Relaxed structures: amorphous SiO2/HfO2 with an oxide layer of 75% W and 25% Th

Each slab has the added oxide between SiO2 below and HfO2 above. Learned potentials melted, quenched and relaxed it. DFT then relaxed only its middle, for up to 12 steps.

A slab (Hf24O118Si24Th2W6), relaxed in r2SCAN:
174
Lattice="10.5 0 0 0 10.5 0 0 0 30" pbc="T T F"
O 0.204 5.249 5.012
O 2.096 7.242 5.146
O 9.776 2.42 5.267
O 7.091 1.838 5.413
O 10 7.893 5.368
O 7.37 8.236 5.351
O 4.869 7.239 5.481
O 8.949 10.359 5.476
Si 0.604 6.722 5.633
Si 10.411 3.842 5.849
Si 8.625 1.405 5.899
Si 8.78 8.806 5.949
O 4.255 3.054 6.017
Si 3.409 7.758 5.99
O 3.461 9.398 6.015
Si 6.324 7.329 6.203
Si 5.748 2.313 6.3
O 1.421 3.504 6.432
O 7.015 5.874 6.392
O 5.224 0.851 6.821
O 9.135 4.276 6.762
Si 2.862 2.906 6.939
Si 3.783 0.12 7.046
O 2.651 1.291 7.008
O 6.499 3.457 7.172
Si 7.624 4.631 7.216
O 0.657 6.54 7.25
O 8.755 1.414 7.542
O 3.221 7.095 7.468
O 8.639 8.682 7.598
O 6.136 8.044 7.667
Si 1.826 6.92 8.292
O 3.176 3.6 8.397
O 3.758 9.966 8.507
Si 7.291 8.768 8.557
O 7.843 4.937 8.78
O 7.026 10.352 8.805
Si 8.153 1.007 8.972
O 1.763 5.61 9.235
O 1.906 8.237 9.257
O 7.492 2.323 9.56
Si 2.663 4.394 9.762
Si 3.109 9.231 9.753
Si 7.51 3.877 9.944
O 7.456 7.916 9.932
O 9.294 0.507 10.006
O 6.013 4.102 10.401
O 4.53 8.797 10.435
O 3.776 5.149 10.658
O 10.174 6.898 10.685
O 1.867 3.421 10.823
O 2.422 10.117 10.962
O 8.573 4.09 11.131
Si 5.162 4.956 11.456
Si 6.965 7.624 11.457
Si 9.65 0.621 11.581
O 5.916 6.401 11.693
O 5.187 0.787 11.767
O 0.588 1.339 11.758
Si 5.033 9.682 11.753
O 6.472 9.033 12.058
Si 1.201 2.788 12.156
W 10.142 7.705 12.17
O 1.477 8.11 12.241
O 9.68 9.593 12.151
O 8.601 1.679 12.337
Si 2.393 9.414 12.448
Si 8.873 3.337 12.534
O 8.205 7.253 12.46
O 10.447 3.617 12.777
O 5.075 4.08 12.789
O 3.922 9.079 12.806
Th 5.852 2.072 13.521
O 2.199 2.624 13.454
O 10.392 6.602 13.582
O 7.846 3.825 13.658
O 1.79 10.165 13.752
O 5.21 0.136 14.347
O 1.859 4.878 14.765
Th 7.51 6.128 14.768
O 6.329 8.038 14.777
O 4.298 3.011 15.172
Si 5.324 9.261 15.156
O 7.377 0.964 15.267
W 2.427 2.882 15.325
O 1.266 7.981 15.338
W 0.803 6.143 15.449
O 3.853 8.615 15.53
W 1.821 9.783 15.613
O 2.628 1.103 15.685
O 9.65 5.56 15.664
O 6.138 4.892 15.781
O 0.303 10.361 16.095
O 0.785 2.818 16.216
O 5.696 9.715 16.748
O 2.943 3.891 16.929
W 7.183 0.825 17
Hf 5.022 3.913 17.038
O 7.73 6.638 17.14
O 5.865 2.143 17.204
O 1.335 6.059 17.153
O 8.586 1.892 17.4
O 2.579 9.578 17.374
O 4.037 6.304 17.55
Hf 4.308 8.261 17.578
O 8.147 9.811 17.581
O 9.116 4.494 17.92
Hf 10.307 2.671 17.993
Hf 2.656 5.214 18.606
W 8.023 5.681 18.635
O 6.393 4.799 18.77
O 0.611 0.963 18.926
O 4.105 3.804 19.048
O 5.883 7.916 18.995
O 6.483 0.515 19.088
O 0.982 4.091 19.061
O 0.827 8.271 19.095
Hf 7.451 9.207 19.311
Hf 1.986 9.927 19.313
O 8.611 7.431 19.439
O 3.493 8.512 19.482
O 9.285 2.591 19.92
O 3.454 0.666 20.008
O 8.596 5.176 20.391
O 3.676 5.923 20.376
Hf 5.237 0.851 20.616
Hf 5.228 4.489 20.562
Hf 10.234 7.962 20.605
O 8.929 9.776 20.585
Hf 10.112 0.995 20.742
Hf 4.808 7.653 20.731
Hf 10.328 4.288 20.751
O 0.663 6.164 21.141
O 5.929 2.673 21.164
O 6.138 6.184 21.212
O 5.979 9.49 21.162
O 0.968 9.755 21.175
O 0.855 2.564 21.331
O 4.907 0.88 22.847
O 10.159 0.881 22.846
O 4.907 4.381 22.849
O 10.158 4.38 22.844
O 4.908 7.88 22.845
O 10.157 7.886 22.846
O 2.187 0.885 23.041
O 7.437 0.878 23.046
O 2.186 4.384 23.043
O 7.434 4.377 23.043
O 2.185 7.886 23.038
O 7.435 7.882 23.044
Hf 1.072 2.634 23.329
Hf 6.321 2.627 23.332
Hf 1.072 6.135 23.326
Hf 6.322 6.129 23.331
Hf 1.069 9.635 23.327
Hf 6.321 9.63 23.332
Hf 3.655 0.881 24.432
Hf 8.909 0.879 24.434
Hf 3.658 4.382 24.434
Hf 8.909 4.379 24.43
Hf 3.655 7.883 24.429
Hf 8.908 7.882 24.432
O 4.952 2.63 24.806
O 10.203 2.633 24.802
O 4.954 6.134 24.805
O 10.204 6.134 24.799
O 4.946 9.63 24.8
O 10.2 9.635 24.802
O 2.51 2.634 24.858
O 7.762 2.631 24.859
O 2.512 6.135 24.853
O 7.764 6.129 24.854
O 2.505 9.634 24.857
O 7.757 9.631 24.865

A slab (Hf24O118Si24Th2W6), relaxed in r2SCAN:
174
Lattice="10.5 0 0 0 10.5 0 0 0 31" pbc="T T F"
O 7.592 0.254 5.487
O 5.003 0.852 5.478
O 8.409 8.034 5.493
O 10.147 10.115 5.713
O 2.281 0.068 5.764
O 4.732 4.597 5.927
O 7.334 5.437 5.865
O 6.743 2.852 6.033
Si 8.635 9.6 6.015
Si 6.46 1.243 6.148
O 3.147 2.494 6.231
O 2.041 4.934 6.201
Si 3.574 0.929 6.276
O 9.927 5.965 6.298
Si 8.407 6.592 6.323
Si 6.264 4.363 6.483
Si 3.355 4.049 6.616
Si 0.918 10.482 6.662
Si 0.693 5.272 7.069
O 0.814 1.424 7.384
O 8.428 9.501 7.624
O 6.341 0.931 7.74
O 0.218 3.897 7.734
O 3.861 0.274 7.752
O 7.872 6.981 7.815
O 5.873 8.886 7.931
O 0.94 9.397 7.866
O 6.105 4.55 8.114
O 3.555 4.084 8.242
O 1.153 6.205 8.296
Si 7.405 8.448 8.32
Si 5.293 10.36 8.393
Si 0.314 2.493 8.475
O 9.287 2.164 8.868
Si 4.897 4.13 9.155
Si 0.639 9.428 9.479
O 1.385 2.423 9.661
Si 0.662 6.464 9.833
O 5.455 2.771 9.945
O 0.112 7.975 9.893
O 7.56 8.69 9.88
O 5.352 0.155 9.96
O 9.973 10.462 9.953
Si 9.216 1.35 10.256
O 4.361 5.042 10.397
O 9.928 5.572 10.422
O 1.953 9.763 10.398
Si 6.029 1.443 10.706
O 2.016 6.311 10.698
O 7.692 1.342 10.764
Si 1.304 2.531 11.279
Si 3.031 5.224 11.33
O 10.148 2.134 11.429
O 7.612 6.691 11.449
Si 7.535 8.309 11.438
O 2.11 3.89 11.586
Si 8.83 5.619 11.669
O 2.107 1.344 12.009
O 8.268 4.157 11.974
Si 2.012 10.225 11.962
O 6.19 9.016 12.052
O 8.794 8.96 12.173
O 5.684 1.177 12.261
O 3.395 9.685 12.686
O 3.557 5.758 12.763
O 0.724 9.728 12.754
O 9.59 6.154 12.985
W 5.123 10.017 13.255
Si 9.727 9.532 13.372
Th 8.683 2.617 13.533
O 0.327 3.466 13.652
O 1.436 6.988 13.672
O 9.112 0.439 13.837
Si 2.733 6.135 14.105
Si 10.404 6.836 14.179
O 6.549 2.993 14.32
O 9.838 8.333 14.479
O 5.485 8.931 14.505
O 5.006 0.871 14.624
O 2.295 4.82 14.932
O 3.602 7.047 15.13
W 0.681 3.8 15.416
O 10.365 5.812 15.448
W 5.758 2.185 15.731
O 9.438 3.166 15.757
O 1.711 2.445 15.872
O 5.513 5.933 16.214
O 1.377 10.249 16.299
O 6.936 1.233 16.646
O 4.223 2.526 16.622
O 6.649 3.715 16.768
O 8.068 6.896 16.797
W 3.735 6.722 16.974
O 2.026 7.059 17.224
W 6.947 5.621 17.258
O 1.012 4.326 17.375
O 9.502 0.979 17.655
O 4.575 8.108 17.719
W 0.487 10.429 17.739
Hf 2.606 3.072 17.764
O 3.673 5.055 17.849
Hf 8.129 2.65 17.911
O 8.554 4.657 17.886
Th 10.27 6.287 17.871
O 10.307 8.703 17.993
O 1.382 1.632 18.464
O 6.239 6.015 18.851
O 6.678 2.655 19.325
O 3.885 3.025 19.425
O 1.023 10.048 19.611
O 3.708 10.273 19.648
O 9.196 2.905 19.666
O 8.883 6.928 19.677
O 6.209 10.226 19.689
O 3.847 6.782 19.777
Hf 4.873 8.62 19.816
O 0.985 6.69 19.869
Hf 4.638 4.89 19.981
O 9.052 10.157 20.06
Hf 5.039 1.369 20.15
Hf 10.291 1.319 20.269
Hf 10.238 8.42 20.29
O 6.342 4.819 21.082
O 6.427 8.155 21.059
Hf 7.733 3.144 21.239
Hf 7.71 6.506 21.275
Hf 2.446 6.86 21.289
Hf 7.496 10.09 21.31
Hf 2.408 10.312 21.322
O 1.172 1.327 21.551
O 6.478 1.44 21.563
O 3.532 5.084 21.603
O 1.204 8.531 21.646
O 3.748 8.493 21.623
O 3.881 1.19 21.75
O 8.943 1.463 21.787
O 8.831 4.863 21.756
O 8.873 8.326 21.814
O 2.518 3.152 23.405
O 7.767 3.155 23.416
O 2.515 6.656 23.41
O 7.762 6.658 23.422
O 2.513 10.147 23.405
O 7.761 10.151 23.418
O 5.047 3.151 23.606
O 10.294 3.153 23.61
O 5.045 6.651 23.603
O 10.291 6.653 23.61
O 5.043 10.149 23.611
O 10.29 10.148 23.614
Hf 3.933 1.399 23.888
Hf 9.181 1.401 23.9
Hf 3.931 4.9 23.888
Hf 9.179 4.901 23.903
Hf 3.928 8.399 23.891
Hf 9.175 8.401 23.905
Hf 1.271 3.149 24.994
Hf 6.516 3.15 25
Hf 1.266 6.649 24.996
Hf 6.511 6.65 25.003
Hf 1.27 10.147 24.995
Hf 6.515 10.149 25.003
O 0.124 1.401 25.423
O 2.564 1.397 25.359
O 5.369 1.401 25.422
O 7.811 1.402 25.371
O 0.123 4.903 25.424
O 2.565 4.896 25.362
O 5.368 4.903 25.42
O 7.811 4.898 25.377
O 0.122 8.398 25.427
O 2.564 8.402 25.369
O 5.368 8.397 25.422
O 7.811 8.405 25.383

A slab (Hf24O118Si24Th2W6), relaxed in r2SCAN:
174
Lattice="10.5 0 0 0 10.5 0 0 0 31" pbc="T T F"
O 1.678 7.81 5.396
O 2.26 10.498 5.629
O 1.025 2.388 5.839
O 1.518 5.007 5.894
O 9.948 6.637 5.862
O 4.038 8.484 6.048
O 7.526 5.428 6.168
Si 1.042 6.544 6.178
Si 2.509 8.99 6.154
Si 2.102 1.363 6.504
O 3.497 2.172 6.494
O 5.216 6.1 6.529
O 5.747 3.474 6.569
Si 0.705 3.779 6.614
O 9.637 4.157 6.587
O 5.687 0.768 6.654
Si 9.001 5.64 6.716
Si 6.244 4.941 7.015
Si 4.978 2.168 7.109
Si 4.938 7.596 7.057
O 6.199 8.6 7.329
O 2.074 9.091 7.707
O 1.365 6.654 7.777
Si 6.011 10.142 7.796
O 1.629 1.094 8.053
O 0.963 3.523 8.216
O 8.922 6.267 8.208
O 4.189 7.248 8.425
O 7.383 0.137 8.463
O 9.574 1.588 8.512
O 6.573 4.87 8.622
Si 1.471 7.997 8.702
O 4.911 2.234 8.752
O 4.709 10.22 8.821
Si 0.591 2.062 8.856
O 10.448 8.305 9.129
Si 8.236 1.189 9.331
O 7.419 2.56 9.437
Si 9.286 7.214 9.509
Si 4.619 1.028 9.764
Si 7.123 4.051 9.915
Si 3.891 7.111 9.989
O 2.409 7.802 10.035
O 7.91 7.826 10.233
O 0.767 1.879 10.425
O 8.531 4.466 10.603
O 3.782 5.625 10.642
O 10.147 6.378 10.607
O 3.311 1.16 10.679
O 5.187 7.797 10.677
O 8.629 0.542 10.791
O 5.851 1.047 10.795
O 6.004 4.276 11.029
Si 6.661 8.027 11.306
Si 9.772 5.067 11.437
O 0.526 4.067 11.677
Si 4.617 4.712 11.705
Si 0.641 2.469 11.909
O 3.856 3.35 12.073
O 6.467 9.441 12.076
Si 3.423 1.806 12.185
Si 5.968 0.469 12.294
Si 8.71 0.796 12.397
O 6.879 6.991 12.531
O 9.789 1.975 12.644
O 1.905 1.896 12.761
O 9.392 5.511 12.947
O 4.528 0.871 12.975
O 7.247 1.157 12.995
O 4.821 5.536 13.089
O 7.465 3.738 13.283
O 9.214 10.02 13.312
Si 5.883 6.555 13.754
W 8.332 4.791 14.283
O 5.176 7.775 14.539
O 6.897 5.85 14.84
O 1.019 9.223 14.796
W 9.986 9.905 15.031
O 9.589 6.448 15.284
O 9.149 3.7 15.418
O 10.233 1.041 15.643
O 6.132 2.672 15.988
O 3.338 9.061 16.234
W 4.92 8.168 16.425
O 9.203 9.005 16.4
O 6.473 9.031 16.714
O 4.937 6.454 16.882
W 10.117 6.63 16.95
O 1.086 7.654 17.274
Th 9.689 2.555 17.413
O 0.082 5.003 17.388
W 6.086 2.709 17.704
O 8.233 0.724 18.043
O 7.833 3.44 17.983
O 8.657 6.991 17.971
O 5.113 1.193 18.112
Hf 2.46 8.973 18.11
O 1.415 2.435 18.246
O 5.012 4.038 18.167
Hf 7.91 9.132 18.218
O 4.468 8.419 18.311
O 1.063 10.413 18.5
Th 4.829 6.199 19.338
W 1.588 1.334 19.624
O 2.492 7.629 19.637
O 6.931 7.641 19.557
O 9.222 9.559 19.701
O 10.093 1.811 19.837
O 3.262 2.186 19.846
O 3.091 10.262 19.801
O 6.601 2.193 19.885
O 2.931 4.989 19.946
O 6.579 10.093 19.865
O 10.074 4.748 19.998
O 6.703 5.051 19.996
O 10.173 7.263 20.038
Hf 4.912 0.931 20.176
Hf 8.252 0.899 20.229
Hf 8.394 6.183 20.25
Hf 1.259 6.101 20.447
O 4.747 7.659 21.201
O 1.396 2.323 21.339
Hf 3.201 3.593 21.437
Hf 6.573 3.617 21.448
Hf 6.514 8.696 21.388
Hf 2.97 8.804 21.413
Hf 10.039 8.757 21.431
Hf 10.074 3.403 21.472
O 4.878 2.354 21.666
O 8.333 2.386 21.657
O 8.249 7.569 21.726
O 1.206 10.076 21.653
O 4.799 10.111 21.843
O 4.822 4.856 21.864
O 8.363 4.888 21.916
O 1.395 7.514 21.889
O 8.31 10.163 21.912
O 1.315 4.764 21.968
O 3.061 8.971 23.542
O 6.558 8.973 23.543
O 10.061 8.976 23.541
O 3.059 3.721 23.553
O 6.561 3.721 23.555
O 10.062 3.723 23.556
O 3.06 0.997 23.737
O 6.56 0.998 23.74
O 10.06 1.002 23.738
O 3.061 6.245 23.748
O 6.562 6.246 23.746
O 10.061 6.248 23.736
Hf 1.31 5.131 24.037
Hf 4.811 5.131 24.038
Hf 8.311 5.13 24.038
Hf 1.31 10.383 24.024
Hf 4.809 10.381 24.023
Hf 8.31 10.384 24.023
Hf 3.061 2.463 25.133
Hf 6.56 2.463 25.135
Hf 10.061 2.464 25.136
Hf 3.061 7.72 25.129
Hf 6.562 7.72 25.129
Hf 10.061 7.718 25.123
O 1.312 3.757 25.509
O 4.809 3.756 25.507
O 8.309 3.756 25.511
O 1.309 9.009 25.495
O 4.808 9.01 25.496
O 8.307 9.009 25.492
O 1.31 1.314 25.555
O 4.809 1.315 25.553
O 8.31 1.314 25.557
O 1.306 6.569 25.559
O 4.811 6.57 25.561
O 8.314 6.571 25.558

A slab (Hf24O118Si24Th2W6), relaxed in r2SCAN:
174
Lattice="10.5 0 0 0 10.5 0 0 0 31" pbc="T T F"
O 0.426 2.668 5.406
O 3.056 2.138 5.528
O 5.72 2.302 5.471
O 8.345 2.953 5.558
O 6.562 4.777 6.036
Si 6.883 3.196 6.166
Si 4.426 1.811 6.319
Si 9.728 3.36 6.266
Si 1.737 2.535 6.361
O 10.031 4.957 6.391
O 4.343 6.039 6.361
O 3.531 8.483 6.439
O 1.696 6.511 6.54
O 4.562 0.267 6.695
Si 3.181 6.99 6.941
O 1.871 3.975 7.13
Si 5.746 5.693 7.085
Si 0.891 5.282 7.231
O 1.403 1.349 7.438
O 6.633 6.939 7.573
Si 4.098 9.515 7.562
O 4.299 2.592 7.742
O 6.863 2.815 7.761
O 9.836 2.84 7.821
O 9.449 0.381 8.295
Si 0.095 1.511 8.393
O 5.412 4.876 8.447
O 5.341 8.984 8.451
Si 5.512 3.273 8.561
O 3.284 7.019 8.575
O 7.892 8.933 8.623
O 2.936 9.624 8.713
O 0.522 5.616 8.77
Si 6.588 8.017 8.777
Si 8.496 10.198 9.41
Si 2.873 8.25 9.578
O 0.65 1.497 9.902
O 7.361 0.707 10.063
O 5.352 2.938 10.097
O 1.467 7.687 10.104
Si 1.149 6.08 10.184
O 6.515 7.365 10.29
O 2.375 5.057 10.608
O 9.363 9.647 10.659
O 3.861 8.555 10.805
O 2.613 0.241 11.418
Si 1.321 1.226 11.353
O 6.449 4.995 11.52
O 0.181 6.041 11.481
O 5.324 0.133 11.649
Si 6.758 0.9 11.593
Si 5.611 3.611 11.555
Si 6.4 6.611 11.748
O 1.882 2.65 11.787
Si 3.916 9.858 11.788
Si 2.565 4.081 11.923
O 6.507 2.406 12.182
O 4.154 3.886 12.218
Si 9.389 10.145 12.206
O 0.157 0.651 12.33
O 7.926 0.283 12.541
O 4.976 6.897 12.489
O 7.649 7.046 12.732
O 2.165 7.218 12.948
Si 0.914 6.147 12.953
O 1.736 4.752 13.151
O 9.57 8.872 13.165
Si 3.73 7.544 13.33
O 3.839 9.164 13.256
Si 8.869 7.522 13.716
O 10.124 6.473 13.892
O 3.959 6.935 14.828
O 9.345 1.562 14.964
O 8.339 7.838 15.232
O 4.144 4.075 15.4
O 1.683 5.678 15.606
O 5.08 9.778 15.761
W 3.416 5.54 15.976
W 8.515 1.376 16.435
O 6.951 2.186 16.385
O 0.937 2.902 16.526
O 8.148 10.057 16.674
O 9.132 4.051 16.904
O 0.679 0.053 17.021
O 10.356 8.027 17.018
W 8.591 8.275 17.096
O 6.281 4.624 17.228
O 4.503 6.449 17.33
O 3.005 1.508 17.416
O 8.065 6.486 17.391
W 5.022 9.442 17.421
Th 0.454 5.08 17.547
O 6.403 8.141 17.484
O 2.894 4.62 17.639
W 1.247 1.66 17.728
O 3.266 9.178 17.69
Th 4.798 2.818 17.787
O 5.621 0.537 18.018
O 9.383 1.79 18.025
W 6.34 6.19 18.102
O 1.942 6.998 18.184
Hf 1.366 8.939 18.248
Hf 8.225 3.612 18.594
O 8.661 8.555 18.938
O 1.181 2.969 19.149
O 6.576 2.532 19.159
O 1.513 0.299 19.309
O 9.535 5.139 19.286
Hf 3.391 5.99 19.292
O 7.152 5.281 19.455
O 5.261 6.863 19.529
O 4.529 4.326 19.57
O 5.164 9.328 19.739
Hf 6.073 0.607 20.195
O 1.601 5.43 20.224
O 8.18 0.296 20.291
O 4.396 1.741 20.252
O 1.196 8.509 20.281
O 8.691 3.266 20.581
Hf 8.447 8.763 21.046
Hf 1.289 3.518 21.148
Hf 8.449 5.438 21.112
O 3.348 7.028 21.185
O 7.141 7.203 21.236
Hf 1.409 10.404 21.218
Hf 5.112 3.303 21.31
O 9.725 7.111 21.332
Hf 5.193 8.057 21.263
O 0.353 1.731 21.467
Hf 1.245 6.927 21.528
Hf 8.677 1.672 21.652
O 6.611 1.823 21.764
O 3.163 3.954 21.848
O 6.593 9.596 21.824
O 6.68 4.558 21.892
O 10.341 4.687 21.928
O 3.159 9.823 21.884
O 10.048 9.803 21.894
O 1.442 3.095 23.476
O 4.944 3.095 23.473
O 8.452 3.093 23.477
O 1.442 8.346 23.465
O 4.943 8.347 23.466
O 8.447 8.342 23.468
O 1.442 0.373 23.66
O 4.946 0.373 23.662
O 8.445 0.37 23.657
O 1.44 5.62 23.668
O 4.942 5.619 23.669
O 8.444 5.619 23.669
Hf 3.192 9.759 23.946
Hf 6.694 9.756 23.95
Hf 10.193 9.752 23.946
Hf 3.19 4.505 23.959
Hf 6.693 4.507 23.96
Hf 10.192 4.502 23.963
Hf 1.442 1.838 25.056
Hf 4.945 1.842 25.055
Hf 8.446 1.835 25.055
Hf 1.441 7.094 25.052
Hf 4.94 7.095 25.052
Hf 8.443 7.092 25.055
O 3.194 3.132 25.43
O 6.692 3.133 25.43
O 10.194 3.13 25.438
O 3.189 8.386 25.418
O 6.689 8.387 25.424
O 10.193 8.385 25.424
O 3.193 0.691 25.475
O 6.697 0.691 25.478
O 10.191 0.686 25.476
O 3.19 5.945 25.483
O 6.692 5.947 25.482
O 10.19 5.943 25.485

A slab (Hf24O118Si24Th2W6), relaxed in r2SCAN:
174
Lattice="10.5 0 0 0 10.5 0 0 0 31" pbc="T T F"
O 8.34 2.939 5.374
O 9.342 5.638 5.614
O 2.795 9.296 5.804
O 0.24 7.899 5.938
O 4.373 0.968 5.962
O 0.444 3.66 5.972
Si 9.357 4.074 6.06
O 2.63 5.498 6.079
O 7.881 7.636 6.335
O 5.598 9.187 6.384
O 5.832 3.13 6.503
Si 9.432 7.019 6.481
Si 4.148 9.952 6.51
O 2.979 3.093 6.579
Si 1.805 4.212 6.704
O 5.072 6.774 6.672
Si 1.552 8.604 6.677
Si 4.413 2.364 6.811
Si 7.42 2.819 6.782
Si 6.339 7.835 6.949
Si 3.541 6.37 7.127
O 8.438 3.956 7.458
O 2.469 7.542 7.542
O 0.802 9.751 7.541
O 7.462 1.465 7.716
O 9.897 6.681 8.021
O 3.784 10.035 8.102
O 1.189 4.68 8.161
O 4.423 2.023 8.399
O 3.766 5.393 8.402
O 6.7 7.83 8.526
Si 0.62 0.262 8.78
O 9.77 1.144 8.766
O 1.883 1.278 8.78
Si 3.447 0.871 8.964
Si 0.252 5.694 9.022
Si 8.202 1.289 9.17
O 9.417 4.916 9.63
O 7.346 0.067 9.762
Si 4.712 5.483 9.828
O 6.322 5.882 9.882
Si 7.072 7.356 9.98
O 0.191 9.705 10.013
O 8.274 2.54 10.195
O 8.664 7.684 10.183
O 4.586 3.986 10.445
O 1.121 5.922 10.375
O 3.781 0.567 10.517
Si 8.929 3.92 10.804
Si 9.631 8.825 10.908
O 4.213 6.5 11.046
O 6.373 8.421 11.016
Si 7.055 9.895 11.214
O 2.316 3.912 11.749
O 10.322 3.864 11.69
Si 1.055 4.92 11.7
O 8.575 9.741 11.786
Si 3.888 3.711 11.887
O 7.804 4.386 11.85
O 0.038 7.968 11.865
O 6.013 0.307 12.033
Si 4.428 0.692 12.003
O 4.322 2.26 12.434
Si 4.831 6.433 12.586
O 4.469 4.819 12.954
O 1.12 5.914 12.983
O 3.651 10.24 13.035
O 6.343 6.399 13.135
Si 0.635 7.446 13.241
O 4.217 7.652 13.445
O 1.802 8.479 13.607
Th 6.974 4.327 13.854
Si 3.295 8.926 13.919
O 8.216 2.329 14.242
O 10.009 7.536 14.374
O 9.018 4.898 14.95
O 9.339 10.194 14.931
O 5.331 3.233 15.263
W 9.064 1.412 15.509
O 3.642 9.071 15.478
O 4.077 5.773 15.701
O 0.079 2.167 15.932
O 7.979 7.51 15.877
O 6.513 9.84 15.921
W 9.692 8.574 15.978
O 6.715 5.427 16.124
Th 5.561 7.72 16.089
O 0.909 8.871 16.209
W 4.303 4.161 16.392
W 8.533 5.658 16.474
O 2.691 3.381 16.564
O 8.024 1.343 16.949
O 2.495 0.767 17.059
O 9.904 6.874 17.164
Hf 2.618 9.284 17.543
O 8.999 9.373 17.46
O 8.806 4.462 17.718
O 4.029 7.79 17.738
W 6.843 10.243 17.699
W 1.627 2.218 17.857
O 4.975 4.289 18.023
O 5.292 0.493 18.071
O 6.526 8.511 18.093
O 0.299 1.076 18.324
O 0.673 3.693 18.4
O 1.206 8.467 18.655
Hf 10.004 7.747 19.195
O 2.702 2.255 19.33
O 7.552 0.278 19.388
O 3.427 9.675 19.389
O 8.554 6.129 19.611
O 3.243 5.836 19.684
O 8.737 2.663 19.885
Hf 9.793 4.445 19.86
Hf 4.244 7.781 19.893
Hf 9.639 0.793 19.958
O 5.475 2.5 20.003
Hf 4.765 4.453 20.149
O 5.728 6.322 20.151
O 9.345 9.288 20.236
Hf 4.718 0.567 20.267
O 0.423 6.405 20.327
O 5.628 9.1 20.612
O 0.661 1.105 21.098
O 0.898 4.066 21.079
Hf 7.161 2.487 21.307
Hf 2.075 5.867 21.303
Hf 7.403 5.999 21.303
Hf 7.45 9.62 21.34
Hf 2.016 2.39 21.402
O 6.206 4.3 21.548
O 3.274 7.537 21.648
O 6.154 0.767 21.695
O 3.472 1.012 21.732
O 3.409 4.204 21.709
O 8.716 4.437 21.702
O 8.6 0.839 21.792
O 8.141 7.772 21.846
O 2.155 2.538 23.445
O 7.407 2.538 23.436
O 2.157 6.037 23.447
O 7.408 6.037 23.436
O 2.155 9.54 23.446
O 7.406 9.539 23.436
O 4.681 2.533 23.641
O 9.934 2.535 23.636
O 4.682 6.032 23.639
O 9.935 6.035 23.634
O 4.681 9.533 23.641
O 9.933 9.533 23.637
Hf 3.568 0.784 23.933
Hf 8.82 0.784 23.921
Hf 3.568 4.283 23.932
Hf 8.82 4.284 23.92
Hf 3.57 7.783 23.931
Hf 8.821 7.783 23.92
Hf 0.903 2.533 25.029
Hf 6.157 2.533 25.023
Hf 0.903 6.033 25.028
Hf 6.157 6.032 25.022
Hf 0.903 9.533 25.029
Hf 6.157 9.532 25.023
O 2.198 0.787 25.405
O 7.45 0.786 25.393
O 10.257 0.783 25.449
O 2.197 4.284 25.404
O 7.45 4.285 25.391
O 2.198 7.786 25.402
O 7.449 7.785 25.39
O 5.011 0.783 25.454
O 5.01 4.283 25.453
O 10.256 4.285 25.45
O 5.01 7.782 25.454
O 10.256 7.782 25.451
